Relaxed structures: Fm-3m Al(111) on P21/m Ir4Si5(001)

12 cells of Al(111) on 4 of Ir4Si5(001), with [10-1] along [100]; the film is strained by +4.8% and −1.2% in the plane and −1.1% along its normal. The learned potential PET-MAD placed the film on the substrate, for up to three pairs of terminations. DFT then relaxed up to 6 Å on each side of the interface, with the rest of the substrate held and the rest of the film rigid, and the same atoms of each slab alone.

The interface (Al72Ir32Si40), relaxed in r2SCAN+rVV10:
144
Lattice="0 5.8932 0 -14.4459 0 0 0 0 38.4" pbc="T T F"
Ir -11.735 2.473 7.22
Ir -8.124 2.473 7.22
Ir -4.512 2.473 7.22
Ir -0.901 2.473 7.22
Si -13.54 0.921 7.306
Si -9.928 0.921 7.306
Si -6.317 0.921 7.306
Si -2.705 0.921 7.306
Si -13.536 4.216 8.021
Si -9.924 4.216 8.021
Si -6.313 4.216 8.021
Si -2.701 4.216 8.021
Si -11.732 1.401 9.182
Si -8.121 1.401 9.182
Si -4.509 1.401 9.182
Si -0.898 1.401 9.182
Ir -13.54 0.095 9.743
Ir -9.928 0.095 9.743
Ir -6.316 0.095 9.743
Ir -2.705 0.095 9.743
Ir -11.735 3.705 9.787
Ir -8.124 3.705 9.787
Ir -4.512 3.705 9.787
Ir -0.901 3.705 9.787
Si -13.54 2.422 10.811
Si -9.928 2.422 10.811
Si -6.316 2.422 10.811
Si -2.705 2.422 10.811
Si -11.736 5.288 11.602
Si -8.125 5.288 11.602
Si -4.513 5.288 11.602
Si -0.902 5.288 11.602
Ir -13.543 0.685 12.504
Ir -9.931 0.685 12.504
Ir -6.32 0.685 12.504
Ir -2.709 0.685 12.504
Ir -11.737 3.047 12.522
Ir -8.126 3.047 12.522
Ir -4.514 3.047 12.522
Ir -0.903 3.047 12.522
Si -13.536 4.32 13.401
Si -9.934 4.319 13.411
Si -6.335 4.33 13.39
Si -2.7 4.337 13.405
Si -11.729 1.28 14.191
Si -4.526 1.293 14.16
Si -8.157 1.362 14.188
Si -0.885 1.35 14.181
Ir -13.578 0.002 15.201
Ir -9.892 0.006 15.205
Ir -6.392 0.031 15.194
Ir -2.656 0.039 15.241
Ir -4.546 3.643 15.234
Ir -11.737 3.562 15.41
Ir -0.886 3.597 15.413
Ir -8.151 3.6 15.487
Si -6.315 2.282 15.842
Si -2.753 2.322 15.81
Si -13.544 2.232 15.905
Si -9.936 2.232 15.945
Si -4.511 5.486 16.711
Si -11.752 5.46 16.821
Si -8.045 5.506 16.987
Si -0.983 5.469 16.956
Si -4.607 3.07 17.587
Si -11.763 2.606 17.711
Si -8.057 2.554 17.745
Si -0.961 2.626 17.677
Ir -9.961 0.827 17.913
Ir -13.603 0.859 17.895
Ir -6.036 1.018 17.883
Ir -3.048 1.281 17.914
Al -4.814 4.909 19.37
Al -14.399 4.871 19.562
Al -11.876 0.53 19.744
Al -2.396 3.197 19.737
Al -9.533 4.963 19.757
Al -7.221 0.401 19.943
Al -4.753 1.804 19.93
Al -7.144 3.473 19.903
Al -11.954 3.639 19.944
Al -2.366 0.154 19.988
Al -14.282 2.034 19.987
Al -9.579 2.158 19.955
Al -3.958 3.433 22.046
Al -3.979 0.426 22.149
Al -8.795 0.535 22.149
Al -1.563 1.933 22.093
Al -11.237 1.99 22.102
Al -6.392 1.962 22.145
Al -6.338 4.917 22.147
Al -1.505 4.861 22.147
Al -11.165 4.998 22.131
Al -13.593 0.482 22.158
Al -13.58 3.491 22.155
Al -8.785 3.494 22.176
Al -10.428 0.499 24.403
Al -5.613 0.499 24.403
Al -0.797 0.499 24.403
Al -12.835 1.972 24.403
Al -8.02 1.972 24.403
Al -3.205 1.972 24.403
Al -10.428 3.445 24.403
Al -5.613 3.445 24.403
Al -0.797 3.445 24.403
Al -12.835 4.919 24.403
Al -8.02 4.919 24.403
Al -3.205 4.919 24.403
Al -12.033 0.499 26.674
Al -7.218 0.499 26.674
Al -2.402 0.499 26.674
Al -14.441 1.972 26.674
Al -9.625 1.972 26.674
Al -4.81 1.972 26.674
Al -12.033 3.445 26.674
Al -7.218 3.445 26.674
Al -2.402 3.445 26.674
Al -14.441 4.919 26.674
Al -9.625 4.919 26.674
Al -4.81 4.919 26.674
Al -13.673 0.498 28.938
Al -8.858 0.498 28.938
Al -4.043 0.498 28.938
Al -11.265 1.972 28.938
Al -6.45 1.972 28.938
Al -1.635 1.972 28.938
Al -13.673 3.445 28.938
Al -8.858 3.445 28.938
Al -4.043 3.445 28.938
Al -11.265 4.918 28.938
Al -6.45 4.918 28.938
Al -1.635 4.918 28.938
Al -10.482 0.505 31.232
Al -5.667 0.505 31.232
Al -0.852 0.505 31.232
Al -12.89 1.978 31.232
Al -8.075 1.978 31.232
Al -3.259 1.978 31.232
Al -10.482 3.452 31.232
Al -5.667 3.452 31.232
Al -0.852 3.452 31.232
Al -12.89 4.925 31.232
Al -8.075 4.925 31.232
Al -3.259 4.925 31.232

The strained slab of Fm-3m Al(111) alone (Al72), relaxed in r2SCAN+rVV10:
72
Lattice="0 5.8932 0 -14.4459 0 0 0 0 25.6" pbc="T T F"
Al -11.966 0.528 7.108
Al -7.152 0.526 7.108
Al -2.336 0.522 7.107
Al -14.375 1.996 7.108
Al -9.559 2.001 7.108
Al -4.744 1.997 7.108
Al -11.966 3.475 7.108
Al -7.151 3.472 7.108
Al -2.335 3.469 7.11
Al -14.375 4.943 7.11
Al -9.559 4.948 7.109
Al -4.745 4.944 7.109
Al -13.592 0.534 9.401
Al -8.777 0.534 9.401
Al -3.962 0.533 9.401
Al -11.184 2.007 9.401
Al -6.369 2.007 9.401
Al -1.554 2.006 9.402
Al -13.592 3.48 9.401
Al -8.777 3.48 9.401
Al -3.961 3.48 9.402
Al -11.184 4.954 9.401
Al -6.37 4.953 9.401
Al -1.554 4.953 9.401
Al -10.422 0.537 11.664
Al -5.607 0.537 11.664
Al -0.791 0.537 11.664
Al -12.83 2.011 11.664
Al -8.014 2.011 11.664
Al -3.199 2.011 11.664
Al -10.422 3.484 11.664
Al -5.607 3.484 11.664
Al -0.791 3.484 11.664
Al -12.83 4.957 11.664
Al -8.014 4.957 11.664
Al -3.199 4.957 11.664
Al -12.027 0.537 13.935
Al -7.212 0.537 13.935
Al -2.397 0.537 13.935
Al -14.435 2.011 13.935
Al -9.62 2.011 13.935
Al -4.804 2.011 13.935
Al -12.027 3.484 13.935
Al -7.212 3.484 13.935
Al -2.397 3.484 13.935
Al -14.435 4.957 13.935
Al -9.62 4.957 13.935
Al -4.804 4.957 13.935
Al -13.667 0.537 16.199
Al -8.852 0.537 16.199
Al -4.037 0.537 16.199
Al -11.26 2.01 16.199
Al -6.444 2.01 16.199
Al -1.629 2.01 16.199
Al -13.667 3.484 16.199
Al -8.852 3.484 16.199
Al -4.037 3.484 16.199
Al -11.26 4.957 16.199
Al -6.444 4.957 16.199
Al -1.629 4.957 16.199
Al -10.476 0.544 18.493
Al -5.661 0.544 18.493
Al -0.846 0.544 18.493
Al -12.884 2.017 18.493
Al -8.069 2.017 18.493
Al -3.254 2.017 18.493
Al -10.476 3.49 18.493
Al -5.661 3.49 18.493
Al -0.846 3.49 18.493
Al -12.884 4.963 18.493
Al -8.069 4.963 18.493
Al -3.254 4.963 18.493

The interface (Al72Ir32Si40), relaxed in r2SCAN+rVV10:
144
Lattice="0 5.8932 0 -14.4459 0 0 0 0 38.4" pbc="T T F"
Si -13.545 4.235 6.988
Si -9.933 4.235 6.988
Si -6.322 4.235 6.988
Si -2.71 4.235 6.988
Si -11.739 1.398 7.871
Si -8.127 1.398 7.871
Si -4.516 1.398 7.871
Si -0.904 1.398 7.871
Ir -13.546 0.121 8.523
Ir -9.935 0.121 8.523
Ir -6.324 0.121 8.523
Ir -2.712 0.121 8.523
Ir -11.738 3.676 8.457
Ir -8.126 3.676 8.457
Ir -4.515 3.676 8.457
Ir -0.903 3.676 8.457
Si -13.543 2.403 9.544
Si -9.931 2.403 9.544
Si -6.32 2.403 9.544
Si -2.708 2.403 9.544
Si -11.738 5.306 10.326
Si -8.126 5.306 10.326
Si -4.514 5.306 10.326
Si -0.903 5.306 10.326
Ir -11.738 3.052 11.239
Ir -8.126 3.052 11.239
Ir -4.515 3.052 11.239
Ir -0.903 3.052 11.239
Ir -13.545 0.7 11.262
Ir -9.934 0.7 11.262
Ir -6.322 0.7 11.262
Ir -2.711 0.7 11.262
Si -13.543 4.336 12.147
Si -9.931 4.336 12.147
Si -6.32 4.336 12.147
Si -2.709 4.336 12.147
Si -11.737 1.319 12.912
Si -8.126 1.319 12.912
Si -4.514 1.319 12.912
Si -0.903 1.319 12.912
Ir -13.578 0.02 14.037
Ir -9.927 0.024 13.982
Ir -6.291 0.017 14.039
Ir -11.747 3.591 14.002
Ir -8.111 3.591 14.014
Ir -2.709 5.889 13.985
Ir -4.511 3.569 14.057
Ir -0.911 3.571 14.052
Si -2.71 2.242 14.605
Si -13.542 2.278 14.61
Si -9.928 2.284 14.568
Si -6.322 2.269 14.622
Si -11.73 5.483 15.535
Si -8.134 5.482 15.558
Si -4.49 5.413 15.664
Si -0.931 5.414 15.662
Si -11.681 2.93 16.311
Si -8.168 2.922 16.326
Si -4.5 2.784 16.378
Si -0.926 2.795 16.375
Ir -2.71 1.162 16.692
Ir -9.928 1.339 16.713
Ir -13.448 1.369 16.801
Ir -6.405 1.352 16.817
Ir -11.579 4.904 17.811
Ir -8.269 4.911 17.849
Ir -4.35 4.668 17.963
Ir -1.095 4.672 17.957
Si -13.482 3.484 18.051
Si -6.386 3.451 18.092
Si -2.715 2.947 18.224
Si -9.93 3.222 18.178
Al -12.357 1.123 19.152
Al -7.506 1.075 19.233
Al -9.932 5.631 19.695
Al -5.005 0.424 19.887
Al -0.313 0.31 19.985
Al -2.695 4.913 20.025
Al -0.408 3.262 20.139
Al -7.96 3.66 20.105
Al -4.98 3.293 20.189
Al -12.28 4.255 20.184
Al -2.658 1.737 20.344
Al -10.316 2.295 20.4
Al -6.681 0.304 22.09
Al -11.468 0.307 22.245
Al -13.886 1.741 22.343
Al -13.903 4.721 22.337
Al -9.109 4.716 22.323
Al -1.828 0.269 22.435
Al -4.306 1.759 22.444
Al -6.642 3.311 22.426
Al -1.912 3.304 22.418
Al -4.28 4.795 22.381
Al -8.951 1.75 22.473
Al -11.512 3.243 22.523
Al -13.141 0.3 24.667
Al -8.326 0.3 24.667
Al -3.511 0.3 24.667
Al -10.734 1.774 24.667
Al -5.918 1.774 24.667
Al -1.103 1.774 24.667
Al -13.141 3.247 24.667
Al -8.326 3.247 24.667
Al -3.511 3.247 24.667
Al -10.734 4.72 24.667
Al -5.918 4.72 24.667
Al -1.103 4.72 24.667
Al -9.931 0.3 26.938
Al -5.116 0.3 26.938
Al -0.301 0.3 26.938
Al -12.339 1.774 26.938
Al -7.524 1.774 26.938
Al -2.708 1.774 26.938
Al -9.931 3.247 26.938
Al -5.116 3.247 26.938
Al -0.301 3.247 26.938
Al -12.339 4.72 26.938
Al -7.524 4.72 26.938
Al -2.708 4.72 26.938
Al -11.571 0.3 29.202
Al -6.756 0.3 29.202
Al -1.941 0.3 29.202
Al -13.979 1.773 29.202
Al -9.164 1.773 29.202
Al -4.348 1.773 29.202
Al -11.571 3.246 29.202
Al -6.756 3.246 29.202
Al -1.941 3.246 29.202
Al -13.979 4.72 29.202
Al -9.164 4.72 29.202
Al -4.348 4.72 29.202
Al -13.196 0.307 31.496
Al -8.381 0.307 31.496
Al -3.565 0.307 31.496
Al -10.788 1.78 31.496
Al -5.973 1.78 31.496
Al -1.158 1.78 31.496
Al -13.196 3.253 31.496
Al -8.381 3.253 31.496
Al -3.565 3.253 31.496
Al -10.788 4.726 31.496
Al -5.973 4.726 31.496
Al -1.158 4.726 31.496

The interface (Al72Ir32Si40), relaxed in r2SCAN+rVV10:
144
Lattice="0 5.8932 0 -14.4459 0 0 0 0 38.4" pbc="T T F"
Si -11.737 0.498 6.975
Si -8.126 0.498 6.975
Si -4.514 0.498 6.975
Si -0.903 0.498 6.975
Ir -13.544 4.96 7.331
Ir -9.932 4.96 7.331
Ir -6.321 4.96 7.331
Ir -2.71 4.96 7.331
Ir -11.739 2.453 8.397
Ir -8.128 2.453 8.397
Ir -4.516 2.453 8.397
Ir -0.905 2.453 8.397
Si -13.544 0.923 8.745
Si -9.933 0.923 8.745
Si -6.322 0.923 8.745
Si -2.71 0.923 8.745
Si -13.542 4.141 9.495
Si -9.931 4.141 9.495
Si -6.319 4.141 9.495
Si -2.708 4.141 9.495
Si -11.736 1.442 10.511
Si -8.125 1.442 10.511
Si -4.513 1.442 10.511
Si -0.902 1.442 10.511
Ir -13.543 0.126 11.08
Ir -9.932 0.126 11.08
Ir -6.32 0.126 11.08
Ir -2.709 0.126 11.08
Ir -11.739 3.705 11.123
Ir -8.128 3.705 11.123
Ir -4.516 3.705 11.123
Ir -0.905 3.705 11.123
Si -13.543 2.413 12.193
Si -9.931 2.413 12.193
Si -6.32 2.413 12.193
Si -2.709 2.413 12.193
Si -11.732 5.312 12.968
Si -8.125 5.286 12.98
Si -4.523 5.313 12.971
Si -0.905 5.282 12.971
Ir -11.726 3.05 13.83
Ir -4.531 3.052 13.843
Ir -13.555 0.69 13.855
Ir -9.916 0.695 13.891
Ir -6.338 0.695 13.898
Ir -2.699 0.69 13.851
Ir -8.123 3.046 13.903
Ir -0.903 3.037 13.924
Si -13.547 4.329 14.759
Si -2.708 4.325 14.76
Si -9.936 4.35 14.795
Si -6.316 4.353 14.806
Si -11.771 1.413 15.547
Si -8.13 1.31 15.626
Si -0.896 1.325 15.635
Si -4.487 1.416 15.557
Ir -11.78 3.627 16.542
Ir -13.471 0.044 16.594
Ir -2.77 0.051 16.575
Ir -8.119 3.589 16.639
Ir -4.482 3.634 16.574
Ir -10.048 0.095 16.69
Ir -6.215 0.099 16.709
Ir -0.904 3.543 16.746
Si -10.015 2.396 17.338
Si -6.238 2.385 17.353
Si -13.472 2.285 17.466
Si -2.776 2.283 17.461
Si -8.139 5.494 18.006
Si -0.91 5.567 17.98
Si -11.871 5.242 18.239
Si -4.354 5.306 18.236
Al -8.118 2.78 19.11
Al -0.892 3.165 19.291
Al -10.142 0.808 19.446
Al -6.142 0.767 19.506
Al -12.873 1.816 19.999
Al -3.338 1.847 19.988
Al -10.611 3.502 20.004
Al -5.617 3.52 20.002
Al -0.879 0.502 20.282
Al -13.14 4.71 20.297
Al -3.13 4.732 20.306
Al -8.159 5.032 20.403
Al -9.731 1.826 22.225
Al -4.954 1.899 22.307
Al -7.349 3.327 22.342
Al -12.166 0.402 22.366
Al -7.28 0.501 22.408
Al -2.568 0.468 22.392
Al -0.097 1.972 22.383
Al -12.124 3.333 22.374
Al -2.52 3.298 22.431
Al -9.799 4.83 22.426
Al -4.943 4.866 22.379
Al -0.203 4.832 22.46
Al -13.808 0.422 24.656
Al -8.993 0.422 24.656
Al -4.178 0.422 24.656
Al -11.401 1.895 24.656
Al -6.585 1.895 24.656
Al -1.77 1.895 24.656
Al -13.808 3.368 24.656
Al -8.993 3.368 24.656
Al -4.178 3.368 24.656
Al -11.401 4.842 24.656
Al -6.585 4.842 24.656
Al -1.77 4.842 24.656
Al -10.598 0.422 26.927
Al -5.783 0.422 26.927
Al -0.968 0.422 26.927
Al -13.006 1.895 26.927
Al -8.191 1.895 26.927
Al -3.375 1.895 26.927
Al -10.598 3.368 26.927
Al -5.783 3.368 26.927
Al -0.968 3.368 26.927
Al -13.006 4.842 26.927
Al -8.191 4.842 26.927
Al -3.375 4.842 26.927
Al -12.238 0.421 29.19
Al -7.423 0.421 29.19
Al -2.608 0.421 29.19
Al -9.831 1.895 29.19
Al -5.015 1.895 29.19
Al -0.2 1.895 29.19
Al -12.238 3.368 29.19
Al -7.423 3.368 29.19
Al -2.608 3.368 29.19
Al -9.831 4.841 29.19
Al -5.015 4.841 29.19
Al -0.2 4.841 29.19
Al -13.863 0.428 31.484
Al -9.048 0.428 31.484
Al -4.232 0.428 31.484
Al -11.455 1.901 31.484
Al -6.64 1.901 31.484
Al -1.825 1.901 31.484
Al -13.863 3.375 31.484
Al -9.048 3.375 31.484
Al -4.232 3.375 31.484
Al -11.455 4.848 31.484
Al -6.64 4.848 31.484
Al -1.825 4.848 31.484
